Crystal record: AuPAs (P213)

This crystal was built from AuBiAs (P213; itself a constructed crystal) by replacing Bi by P.

How was it computed?
Our DFT code relaxed the cell in r2SCAN, with our DFT code's soft PAW datasets, plane waves to 500 eV, Gaussian smearing of 0.1 eV. A copy was also relaxed with PBEsol (our DFT code), the machine-learned potential PET-OMAD-S and SOGGA (VASP).

Computing times, on virtual CPUs of a shared AMD EPYC server
Method | k-points | One run
r2SCAN (our DFT code) | 5×5×5 | 45 s on 1 CPU
PBEsol (our DFT code) | 5×5×5 | 21 s on 1 CPU
SOGGA (VASP) | 5×5×5 | not given
r2SCAN+SOC (our DFT code) | 5×5×5 | 45 s on 2 CPUs
PET-OMAD-S | n/a | under 1 s on 1 CPU
One run is the wall time to compute the 12-atom cell from scratch, at fixed geometry with those k-points, plus any analysis of its bands, orbitals and charges, which differs between methods.

The formation energy's elemental references include orthorhombic P. SOGGA is a GGA for solids, which keeps the gradient expansion to second order. The density of states is a broadened average over interpolated bands, and can be 20% or more from the value at the Fermi level itself.

Where are the atoms?
The crystal is cubic (P213). Its primitive cell in extended XYZ format, in Å:
12
Lattice="6.1136 0 0 0 6.1136 0 0 0 6.1136" pbc="T T T"
As 3.738 3.738 3.738
As 5.433 2.376 0.681
As 0.681 5.433 2.376
As 2.376 0.681 5.433
Au 6.049 6.049 6.049
Au 3.121 0.064 2.993
Au 2.993 3.121 0.064
Au 0.064 2.993 3.121
P 2.402 2.402 2.402
P 0.655 3.712 5.459
P 5.459 0.655 3.712
P 3.712 5.459 0.655

What does the calculation predict?
Property | r2SCAN | PBEsol | PET-OMAD-S | SOGGA
Formation energy (eV/atom) | 0.019 | −0.020 | −0.026 | −0.011
Volume per atom (Å³) | 19.04 | 18.58 | 18.50 | 18.29
Bulk modulus (GPa) | 110 | 117 | 111 | n/a
Density of states within 0.4 eV of E_F (states/eV per atom) | 0.42 | 0.42 | n/a | 0.42
Shear modulus (GPa) | 37 | 36 | 37 | n/a
Debye temperature from elasticity (K) | 258 | 254 | 255 | n/a
Highest phonon at Γ (cm⁻¹) | n/a | 325 | 331 | n/a

It has no band gap in r2SCAN.

What is known of its stability?
At 0 K, PBEsol finds no imaginary vibration at the zone centre.